Relaxed surfaces of TeSe3 (R3)

Miller indices refer to the conventional cell with roughly a = 11.5 Å, c = 9.1 Å. A slab's termination, or an adsorbate's site, needn't be the most stable one. Unless it was free, the lattice is the bulk crystal's, which may come from another functional.

A (01-12) slab (27 Se and 9 Te atoms), relaxed in r2SCAN+rVV10 with the first 12 atoms held:
36
Lattice="7.3026 0 0 0 11.4855 0 0 0 25.1549" pbc="T T F"
Te 6.939 4.283 11.296
Se 3.133 10.089 11.469
Te 5.648 8.023 11.892
Se 2.082 2.065 11.954
Se 0.429 6.524 12.249
Se 4 0.661 12.285
Te 3.352 4.922 12.951
Se 7.189 10.817 12.967
Se 5.47 3.524 13.292
Se 1.763 9.402 13.316
Se 0.724 1.422 13.796
Se 4.242 7.181 13.858
Te 1.268 10.046 7.042
Se 4.778 4.37 7.248
Te 0.049 2.277 7.661
Se 3.801 7.805 7.76
Se 2.149 0.786 7.887
Se 5.731 6.4 7.975
Se 1.62 5.095 8.796
Te 5.063 10.677 8.75
Se 7.201 9.287 9.046
Se 3.505 3.678 9.103
Se 5.984 1.441 9.648
Se 2.489 7.166 9.63
Te 5.159 10.023 15.53
Se 1.37 4.355 15.69
Te 3.916 2.303 16.138
Se 0.379 7.829 16.155
Se 6.02 0.801 16.392
Se 2.305 6.421 16.435
Se 5.491 5.133 17.325
Te 1.624 10.713 17.312
Se 3.748 9.301 17.541
Se 0.065 3.705 17.557
Se 6.432 7.18 18.038
Se 2.622 1.438 18.142

A (01-12) slab (54 Se and 18 Te atoms), relaxed in r2SCAN+rVV10 with the first 28 atoms held:
72
Lattice="11.4855 0 0 0 14.6053 0 0 0 26.7591" pbc="T T F"
Te 4.283 0.364 11.296
Te 4.283 7.666 11.296
Se 10.089 4.169 11.469
Se 10.089 11.472 11.469
Te 8.023 1.655 11.892
Te 8.023 8.957 11.892
Se 2.065 5.221 11.954
Se 2.065 12.524 11.954
Se 6.524 6.874 12.249
Se 6.524 14.176 12.249
Se 0.661 3.302 12.285
Se 0.661 10.605 12.285
Se 10.817 0.114 12.967
Te 4.922 3.951 12.951
Se 10.817 7.416 12.967
Te 4.922 11.253 12.951
Se 3.524 1.833 13.292
Se 9.402 5.539 13.316
Se 3.524 9.136 13.292
Se 9.402 12.842 13.316
Se 1.422 6.579 13.796
Se 1.422 13.881 13.796
Se 7.181 3.061 13.858
Se 7.181 10.364 13.858
Te 10.026 2.093 15.463
Te 10.026 9.396 15.463
Se 4.347 5.899 15.636
Se 4.347 13.202 15.636
Te 10.046 13.365 7
Se 4.372 2.498 7.223
Se 4.417 9.645 7.329
Se 7.745 3.573 7.748
Se 11.174 5.911 7.724
Se 7.816 10.765 7.731
Te 2.278 14.524 7.655
Te 1.951 7.24 7.793
Se 0.764 12.437 7.848
Se 6.438 1.613 7.957
Se 6.483 8.812 8.064
Te 10.706 2.28 8.72
Se 4.961 5.678 8.766
Te 10.666 9.581 8.778
Se 5.094 12.924 8.753
Se 9.311 0.147 9.003
Se 3.575 3.761 9.038
Se 9.747 7.238 9.06
Se 3.689 11.031 9.094
Se 1.434 1.295 9.631
Se 7.05 4.863 9.596
Se 7.184 12.115 9.58
Se 1.425 8.717 9.777
Te 2.271 10.661 16.035
Te 2.288 3.345 16.094
Se 7.801 6.907 16.139
Se 7.841 14.211 16.087
Se 0.806 8.543 16.328
Se 0.795 1.243 16.363
Se 6.402 4.972 16.422
Se 6.427 12.306 16.405
Se 5.129 1.78 17.268
Te 10.709 5.646 17.276
Se 5.019 9.174 17.297
Te 10.773 12.899 17.319
Se 9.302 3.519 17.478
Se 3.599 7.139 17.493
Se 9.321 10.804 17.495
Se 3.706 14.506 17.515
Se 7.184 0.857 17.97
Se 7.167 8.177 17.999
Se 1.439 4.649 18.101
Se 1.51 11.878 18.129
Te 4.619 10.251 19.461

A (0001) slab (36 Se and 12 Te atoms), relaxed in r2SCAN+rVV10 with the first 18 atoms held:
48
Lattice="11.4855 0 0 5.7427 9.9467 0 0 0 26.0704" pbc="T T F"
Se 10.063 5.047 11.292
Se 13.569 6.191 11.292
Se 10.825 8.655 11.292
Te 9.205 0.369 11.626
Te 1.46 1.79 11.626
Te 6.563 7.787 11.626
Se 10.705 2.111 12.823
Se 15.79 8.215 12.823
Se 7.962 9.567 12.823
Se 6.411 1.318 13.248
Se 3.678 3.736 13.248
Se 7.139 4.893 13.248
Se 4.32 1.731 14.351
Se 7.826 2.876 14.351
Se 5.082 5.339 14.351
Te 12.306 4.472 14.685
Te 9.205 7 14.685
Te 12.945 8.422 14.685
Se 9.459 0.405 7.026
Se 1.364 1.552 7.026
Se 6.405 7.99 7.026
Se 10.801 2.024 8.101
Se 15.818 8.342 8.101
Se 7.837 9.527 8.101
Te 6.519 1.153 8.494
Te 3.482 3.725 8.494
Te 7.227 5.069 8.494
Se 4.283 1.615 9.686
Se 7.945 2.902 9.686
Se 5 5.43 9.686
Se 12.134 4.644 10.186
Se 9.441 7.063 10.186
Se 12.882 8.186 10.186
Se 10.047 4.889 15.866
Se 13.714 6.256 15.866
Se 10.696 8.748 15.866
Se 9.44 0.461 16.356
Se 1.422 1.54 16.356
Se 6.366 7.945 16.356
Se 10.853 2.022 17.452
Se 15.793 8.388 17.452
Se 7.81 9.483 17.452
Te 6.536 1.122 17.91
Te 3.446 3.725 17.91
Te 7.246 5.099 17.91
Se 4.306 1.615 19.063
Se 7.934 2.922 19.063
Se 4.988 5.41 19.063

A (2-1-13) slab (36 Se and 12 Te atoms), relaxed in r2SCAN+rVV10 with the first 24 atoms held:
48
Lattice="7.3026 0 0 1.7294 17.7248 0 0 0 26.6977" pbc="T T F"
Te 1.366 10.054 10.997
Se 5.73 6.301 11.106
Se 3.811 7.743 11.115
Se 5.971 1.104 11.468
Se 3.493 3.391 11.464
Se 1.616 4.848 11.457
Se 2.158 12.008 12.449
Te 7.378 13.549 12.455
Se 4.863 15.657 12.53
Se 2.453 6.686 12.754
Se 7.199 8.847 12.758
Te 5.081 10.286 12.755
Te 6.939 3.492 13.696
Se 2.082 1.182 13.814
Se 5.73 17.464 13.805
Se 5.971 12.268 14.168
Se 3.493 14.555 14.163
Se 1.616 16.012 14.156
Se 7.732 5.447 15.149
Te 5.648 6.988 15.154
Se 3.133 9.096 15.229
Se 0.724 0.124 15.453
Se 5.47 2.285 15.458
Te 3.352 3.725 15.455
Se 6.721 10.988 7.2
Te 3.011 16.634 8.246
Se 7.536 12.844 8.391
Se 5.604 14.256 8.388
Se 5.295 9.945 8.74
Se 3.447 11.4 8.69
Se 2.148 0.885 9.586
Te 7.341 2.378 9.725
Se 4.813 4.512 9.868
Se 4.222 13.197 10.009
Se 1.632 15.455 10.029
Te 6.796 16.865 10.051
Se 4.044 10.922 16.475
Se 2.117 12.343 16.519
Te 6.899 14.642 16.45
Se 4.299 5.664 16.845
Se 1.805 8.009 16.882
Se 7.232 9.449 17.001
Te 3.939 0.427 17.925
Se 7.706 16.625 17.864
Se 8.161 11.268 18.187
Se 5.46 13.468 18.219
Te 3.343 14.909 18.296
Se 4.268 16.892 19.614

A (11-23) slab (36 Se and 12 Te atoms), relaxed in r2SCAN+rVV10 with the first 18 atoms held:
48
Lattice="7.3026 0 0 -1.7294 17.7248 0 0 0 26.0163" pbc="T T F"
Te 3.919 15.17 11.068
Te 5.209 11.394 11.369
Se 7.189 0.413 11.457
Se 0.724 2.64 11.771
Se -1.301 13.796 11.768
Se 0.034 16.845 12.129
Se 0.352 9.393 12.53
Te 1.623 12.405 12.827
Se 1.404 5.915 12.871
Se 2.271 8.106 13.181
Se 2.512 14.813 13.178
Se 3.74 11.126 13.487
Te 3.919 4.006 13.768
Te 5.209 0.231 14.068
Se 5.459 6.975 14.156
Se 6.002 2.633 14.467
Se 6.297 9.202 14.471
Se 0.034 5.682 14.829
Se 2.07 14.14 7.215
Se 3.053 10.665 7.434
Se 3.916 12.822 7.79
Te 5.607 8.61 8.307
Te -0.473 4.851 8.568
Se -0.156 11.651 8.718
Se 0.4 7.214 8.862
Se 0.633 13.884 9.069
Se 1.731 10.352 9.355
Se 2.065 2.818 9.817
Te 3.312 5.846 10.085
Se 1.322 17.08 10.162
Se 3.988 1.509 10.374
Se 4.224 8.253 10.422
Se 5.462 4.583 10.692
Se -1.321 15.927 15.242
Te 1.621 1.233 15.614
Se -0.336 12.463 15.633
Se 2.549 3.625 15.882
Se 0.606 14.643 15.858
Se 2.04 17.694 16.184
Te 2.262 10.569 16.539
Te 3.552 6.759 16.889
Se 3.784 13.609 17.034
Se 4.358 9.183 17.162
Se 4.718 15.778 17.22
Se 5.667 12.295 17.604
Te -0.009 7.866 18.393
Se 0.929 10.206 18.679
Se 2.09 6.562 18.971

A (10-11) slab (18 Se and 6 Te atoms), relaxed in r2SCAN+rVV10 with the first 9 atoms held:
24
Lattice="7.3026 0 0 -1.7294 7.0949 0 0 0 27.9752" pbc="T T F"
Te 5.209 2.94 12.039
Se 2.512 6.79 12.412
Te 1.623 4.429 13.003
Se 0.352 1.531 13.875
Se 3.74 3.497 14.101
Se 2.271 0.589 14.966
Se -0.326 5.54 15.514
Se 6.297 2.092 15.742
Se 3.73 7.008 16.299
Se 2.091 3.847 7.145
Se 3.951 2.85 8.16
Se 3.086 0.726 8.699
Se 0.676 4.353 8.954
Se -0.122 2.156 9.527
Te 3.937 6.314 10.341
Se 1.782 1.214 10.6
Se 5.999 5.311 11.5
Te 2.21 4.091 17.103
Se 5.612 6.087 17.391
Se 4.304 3.094 18.24
Te 3.554 0.737 18.936
Se 0.819 4.579 19.195
Te -0.035 2.274 19.865
Se 2.08 1.37 20.925

A (3-2-12) slab (45 Se and 15 Te atoms), relaxed in r2SCAN+rVV10 with the first 27 atoms held:
60
Lattice="9.0221 0 0 -2.7996 13.3194 0 0 0 29.9587" pbc="T T F"
Te 4.485 5.058 12.024
Se 3.304 11.624 11.991
Se 7.886 1.795 12.19
Se 6.377 8.518 12.268
Te 0.078 11.518 12.946
Te 5.53 1.344 13.087
Se 4.155 8.242 13.066
Se 1.421 4.817 13.176
Se 2.381 0.461 14.037
Se 3.725 10.414 13.992
Se 5.061 3.681 14.105
Se 1.024 6.982 14.07
Te 8.996 0.106 14.932
Se -1.207 6.672 14.899
Se 0.575 10.162 15.098
Se 1.866 3.566 15.176
Te 4.589 6.566 15.854
Se -0.356 3.29 15.974
Te -1.781 9.712 15.995
Se 3.133 13.184 16.084
Se -0.786 5.462 16.9
Se 4.092 8.828 16.945
Se 5.535 2.03 16.978
Se -2.25 12.049 17.013
Se 3.304 1.72 17.807
Te 1.686 8.473 17.84
Se 5.086 5.21 18.006
Te 3.018 8.119 7.203
Se 4.341 1.388 7.429
Se 3.855 3.555 8.206
Se 2.442 10.372 8.206
Se 1.641 3.241 9.043
Te 0.047 9.992 9.054
Se 3.404 6.783 9.319
Se 4.699 0.218 9.419
Te 7.342 3.1 10.066
Te 1.035 6.286 10.148
Se -0.322 13.2 10.155
Se 5.878 9.703 10.289
Se 6.86 5.4 11.017
Se 5.506 11.898 11.05
Se 2.028 2.057 11.067
Se 0.558 8.629 11.157
Se 3.584 11.941 18.078
Te 0.092 1.58 18.803
Se -1.356 8.213 19.023
Se 1.407 11.673 18.978
Te 2.783 4.814 19.052
Se 3.794 0.542 19.786
Se -0.426 3.882 19.838
Se 2.36 7.185 19.929
Se -1.81 10.413 19.86
Se 5 10.043 20.575
Te 6.221 3.511 20.714
Se 0.537 0.265 20.972
Se -0.96 7.042 21.06
Se 5.857 6.739 21.836
Te 4.414 13.167 21.865
Se 5.329 8.92 22.6
Se 6.745 2.18 22.799

A (12-32) slab (45 Se and 15 Te atoms), relaxed in r2SCAN+rVV10 with the first 24 atoms held:
60
Lattice="9.0221 0 0 2.7996 13.3194 0 0 0 28.6606" pbc="T T F"
Se 3.824 0.026 12.576
Se 3.349 3.339 12.618
Se 4.813 10.133 12.627
Se 5.18 6.782 12.681
Se 4.392 12.471 12.708
Te 2.774 5.827 12.807
Se 10.685 9.044 12.946
Se 9.176 2.348 13.04
Te 8.33 8.042 12.989
Te 10.188 11.584 13.081
Se 6.955 1.517 13.187
Se 8.732 4.704 13.157
Se 6.524 1.766 15.535
Se 8.335 4.978 15.484
Se 7.86 8.291 15.526
Se 6.104 4.103 15.616
Se 9.691 11.734 15.589
Te 7.285 10.779 15.715
Se 3.375 0.677 15.854
Se 4.665 7.3 15.948
Te 3.819 12.994 15.897
Te 2.877 3.217 15.989
Se 2.444 6.469 16.095
Se 4.221 9.656 16.065
Te 11.225 11.515 7.216
Te 1.335 1.64 7.329
Se 2.978 5.747 7.295
Se 4.55 12.43 7.265
Se 9.784 5.006 7.402
Se 2.687 8.1 7.418
Se 9.297 5.206 9.692
Se 2.151 8.381 9.705
Se 10.614 11.716 9.674
Se 0.653 1.84 9.781
Se 8.92 7.559 9.79
Te 7.254 0.903 9.863
Se 6.113 4.112 9.928
Se 7.38 10.732 10.027
Te 3.767 3.134 10.1
Te 5.656 6.643 10.173
Se 7.001 13.099 10.243
Se 5.17 9.957 10.3
Se 2.031 6.709 18.433
Se 3.87 9.864 18.387
Se 3.368 13.219 18.43
Se 2.416 3.298 18.494
Se 10.668 9.038 18.616
Te 9.042 2.378 18.733
Se 7.892 5.61 18.739
Te 5.509 4.654 18.843
Se 9.168 12.224 18.845
Te 7.454 8.168 18.895
Se 5.955 1.272 18.953
Se 6.929 11.413 18.979
Se 5.485 1.486 21.256
Se 5.007 4.944 21.345
Se 6.411 11.69 21.289
Se 3.296 0.701 21.35
Se 6.972 8.268 21.394
Te 4.589 7.436 21.519

A (02-21) slab (27 Se and 9 Te atoms), relaxed in r2SCAN+rVV10 with the first 16 atoms held:
36
Lattice="9.0221 0 0 -1.7114 8.8583 0 0 0 28.728" pbc="T T F"
Se 6.174 3.363 11.791
Se 0.302 4.496 11.847
Se -0.119 6.677 12.691
Te 5.677 5.718 12.752
Se 2.113 7.546 12.853
Se 5.244 8.754 13.92
Se 3.349 1.805 13.98
Se 0.154 0.73 14.053
Se -0.29 2.916 14.938
Te 2.774 4.093 14.975
Se 5.18 5.035 15.17
Te -0.693 6.125 15.875
Se 1.663 7.086 16.163
Se 4.813 8.219 16.219
Te 2.877 0.582 17.125
Se 6.104 1.542 17.063
Te 6.869 7.407 7.221
Se 0.135 8.406 7.572
Te 1.337 1.915 8.405
Se 0.685 5.063 9.595
Se 2.89 5.864 9.63
Se 6.223 6.909 9.62
Te 7.297 0.353 10.551
Se 2.517 8.044 10.564
Se 0.673 1.313 10.797
Te 3.823 2.424 11.543
Se 8.318 2.386 17.195
Se 2.383 3.6 18.257
Se 4.598 4.483 18.425
Se 7.834 5.561 18.356
Se 4.075 6.652 19.184
Te 7.336 7.837 19.384
Se 0.705 8.721 19.52
Se 1.87 3.153 20.548
Se 1.451 5.34 21.288
Se 3.597 6.25 21.448

A (11-20) slab (27 Se and 9 Te atoms), relaxed in r2SCAN+rVV10 with the first 12 atoms held:
36
Lattice="7.3026 0 0 -3.4588 8.3328 0 0 0 30.2449" pbc="T T F"
Te 3.919 7.614 12.873
Se 2.082 3.51 13.089
Se 5.971 1.248 13.715
Se 0.724 5.352 13.731
Se -1.301 7.971 14.372
Se 4 3.84 14.492
Se -0.114 4.523 15.822
Te 5.081 0.34 15.974
Se 3.133 3.025 16.549
Te -2.093 7.019 16.613
Se 1.763 4.872 17.236
Se -0.103 0.681 17.372
Te 5.687 3.472 7.131
Se 0.372 7.648 7.36
Se 2.384 1.08 7.926
Se 4.228 5.391 7.902
Se 0.408 3.824 8.613
Se 2.208 8.05 8.743
Se 1.589 0.313 10.05
Te 3.369 4.509 10.164
Se 1.408 7.187 10.798
Te -0.344 2.845 10.855
Se 3.464 0.693 11.468
Se -1.833 4.84 11.598
Te 5.661 3.445 18.632
Se 0.378 7.671 18.852
Se 2.418 1.148 19.509
Se 4.228 5.412 19.468
Se 0.437 3.808 20.145
Se 2.265 8.05 20.286
Se 1.634 0.264 21.546
Te 3.406 4.502 21.712
Te -0.318 2.954 22.425
Se 1.463 7.252 22.356
Se 3.44 0.668 22.979
Se -1.818 4.917 23.093

A (3-1-21) slab (36 Se and 12 Te atoms), relaxed in r2SCAN+rVV10 with the first 19 atoms held:
48
Lattice="7.3026 0 0 -5.1883 13.7553 0 0 0 30.8868" pbc="T T F"
Se 5.47 1.081 13.32
Se -1.843 5.219 13.515
Se 1.404 3.554 13.551
Se -3.03 8.957 13.638
Se 0.783 10.695 13.713
Se -3.107 13.012 14.088
Se 0.034 4.946 14.946
Te 3.48 7.157 15.276
Se 0.724 0.662 15.44
Te -0.107 8.927 15.386
Se -1.188 12.726 15.501
Te 3.919 3.076 15.605
Se 2.011 8.653 16.799
Se -2.055 11.126 17.03
Se 2.001 12.791 16.994
Se 6.002 2.774 17.116
Se 2.512 4.511 17.191
Se -1.377 6.828 17.567
Se -3.425 12.518 18.425
Se -1.351 11.609 7.12
Se -2.712 13.003 8.423
Se 0.508 11.227 8.491
Te 5.716 1.734 8.674
Se -0.395 9.697 10.039
Se -3.564 11.423 10.013
Se 0.425 1.432 10.185
Se 4.25 3.137 10.182
Se 0.377 5.462 10.626
Se -1.669 11.114 11.426
Te 1.764 13.359 11.8
Te 3.376 1.389 11.863
Se -1.082 6.816 11.889
Se 2.207 5.208 12.053
Te 2.201 9.253 12.149
Te 5.311 1.053 18.879
Te 1.703 2.74 18.86
Se -2.799 8.194 18.923
Se 0.515 6.57 19.027
Te 0.441 10.645 19.091
Se 3.773 2.554 20.294
Se 3.72 6.524 20.387
Se -0.289 4.991 20.583
Se 2.524 10.292 20.6
Se -0.932 12.122 20.674
Se -1.78 6.318 21.862
Te 1.698 8.588 22.315
Te -1.841 10.471 22.386
Se 0.274 10.138 23.747

A (21-31) slab (36 Se and 12 Te atoms), relaxed in r2SCAN+rVV10 with the first 22 atoms held:
48
Lattice="7.3026 0 0 5.1883 13.7553 0 0 0 30.0088" pbc="T T F"
Te 10.398 11.563 12.218
Se 5.971 4.261 12.442
Te 7.378 6.4 12.387
Se 8.929 9.433 12.361
Se 4 1.581 12.818
Te 6.811 10.327 13.49
Se 2.082 2.467 13.956
Se 0.724 0.526 14.141
Se 4.863 7.647 14.088
Se 3.493 5.681 14.235
Se 11.19 11.633 14.652
Se 8.918 6.59 15.374
Te 6.939 3.991 15.697
Se 5.47 1.861 15.84
Se 7.7 10.445 15.921
Te 9.107 12.584 15.865
Se 5.73 7.765 16.297
Te 3.352 2.755 16.969
Se 3.811 8.651 17.435
Se 1.404 0.075 17.567
Se 9.756 6.709 17.62
Se 5.222 11.865 17.713
Se 6.675 9.031 7.149
Se 5.288 7.158 7.294
Se 3.421 8.041 8.413
Te 8.725 5.229 8.742
Se 7.219 3.175 8.951
Se 7.528 9.232 9.333
Te 5.135 4.134 10.026
Se 5.584 10.068 10.48
Se 3.211 1.405 10.598
Se 4.217 8.118 10.628
Se 6.921 13.294 10.756
Se 2.171 5.441 11.169
Se 7.225 0.473 11.917
Se 7.715 4.009 18.133
Se 10.645 12.806 18.847
Te 8.641 10.179 19.166
Se 7.172 8.049 19.284
Se 4.209 2.91 19.398
Te 5.703 4.964 19.371
Se 2.21 0.152 19.791
Te 5.037 8.778 20.513
Se 7.679 1.097 20.879
Se 11.425 13.007 21.09
Se 9.413 10.241 21.61
Te 7.34 11.047 22.822
Se 6.007 8.911 22.884

A (41-50) slab (54 Se and 18 Te atoms), relaxed in r2SCAN+rVV10 with the first 36 atoms held:
72
Lattice="9.1766 0 0 3.0589 17.5443 0 0 0 31.1529" pbc="T T F"
Se 4.059 16.111 12.949
Se 5.163 14.007 12.999
Se 9.752 13.872 13.062
Te 5.496 6.463 13.238
Te 8.555 16.133 13.17
Se 10.177 6.665 13.329
Se 2.104 10.901 13.269
Se 6.693 11.023 13.353
Se 3.634 1.421 13.505
Te 2.438 3.72 13.512
Se 7.118 3.54 13.642
Se 8.222 1.409 13.653
Se 10.177 9.845 15.12
Se 6.693 7.606 15.232
Se 2.104 7.741 15.169
Te 5.496 9.867 15.341
Te 2.438 0.197 15.409
Se 8.222 4.635 15.439
Se 7.118 0.4 15.499
Se 3.634 4.757 15.524
Se 3.634 12.7 15.675
Te 11.614 14.999 15.682
Se 8.222 12.688 15.823
Se 7.118 14.819 15.812
Se 8.222 1.475 17.34
Se 7.118 3.579 17.291
Se 3.634 1.341 17.403
Te 2.438 3.602 17.511
Te 2.438 11.476 17.579
Se 8.222 15.914 17.61
Se 7.118 11.678 17.67
Se 3.634 16.036 17.695
Se 9.752 6.434 17.846
Te 8.555 8.733 17.853
Se 5.163 6.422 17.994
Se 4.059 8.553 17.983
Se 4.951 2.692 7.195
Se 3.958 4.805 7.194
Se 5.103 5.921 8.914
Se 3.967 1.71 9.086
Te 8.628 16.184 9.143
Se 9.761 13.894 9.196
Se 4.007 16.068 9.316
Se 5.055 13.978 9.359
Se 5.176 2.742 10.822
Se 4.082 4.869 10.805
Te 8.551 12.744 11.099
Se 5.069 17.214 11.076
Se 4.016 12.972 11.208
Se 9.755 17.252 11.154
Te 5.633 9.928 11.299
Se 6.81 7.663 11.415
Se 10.236 9.826 11.443
Se 2.068 7.66 11.496
Se 7.044 14.878 19.367
Se 8.115 12.798 19.546
Se 3.599 12.624 19.581
Te 11.675 14.911 19.68
Te 8.732 5.11 19.787
Se 5.209 9.601 19.768
Se 4.055 5.441 19.864
Se 9.765 9.744 19.878
Se 6.642 0.151 19.981
Te 5.456 2.462 20.037
Se 4.126 8.643 21.598
Se 9.915 6.331 21.72
Se 5.121 6.518 21.702
Te 8.693 8.53 21.826
Te 8.664 16.433 21.945
Se 6.756 3.471 22.003
Se 6.913 0.044 23.814
Te 5.765 2.279 24.005

A (10-10) slab (36 Se and 12 Te atoms), relaxed in r2SCAN+rVV10 with the first 24 atoms held:
48
Lattice="9.1766 0 0 0 11.4855 0 0 0 31.6316" pbc="T T F"
Te 5.496 9.205 12.813
Se 1 9.421 12.863
Te 2.438 6.563 13.6
Se 7.118 6.411 13.761
Se 1 1.396 14.021
Se 3.634 4.305 14.027
Te 5.496 1.46 14.234
Se 8.222 4.32 14.175
Se 2.104 10.825 14.467
Se 6.693 10.705 14.555
Se 8.222 7.826 15.319
Se 3.634 7.962 15.38
Te 2.438 3.462 16.128
Se 7.118 3.678 16.179
Te 8.555 0.821 16.915
Se 4.059 0.669 17.077
Se 7.118 7.139 17.337
Se 0.575 10.047 17.343
Te 2.438 7.203 17.549
Se 5.163 10.063 17.49
Se 8.222 5.082 17.783
Se 3.634 4.962 17.87
Se 5.163 2.083 18.635
Se 0.575 2.219 18.695
Se 3.973 6.393 7.177
Se 4.976 4.325 7.591
Se 5.1 7.824 8.66
Se 3.979 3.719 9.627
Te 5.614 0.738 10.257
Se 0.974 0.649 10.461
Se 4.077 7.151 10.715
Se 6.789 10.017 10.777
Se 2.037 10.083 10.861
Se 5.172 5.07 11.144
Se 2.029 2.105 11.968
Se 6.7 2.187 12.048
Te 8.725 9.15 19.511
Se 4.059 9.436 19.504
Te 5.474 6.556 20.246
Se 4.007 1.408 20.57
Se 6.677 4.285 20.63
Te 8.692 1.441 20.877
Se 5.084 10.88 21.111
Se 0.721 10.719 21.169
Se 6.752 7.939 21.987
Te 5.652 3.414 22.801
Te 5.773 7.132 24.179
Se 6.952 4.918 24.411
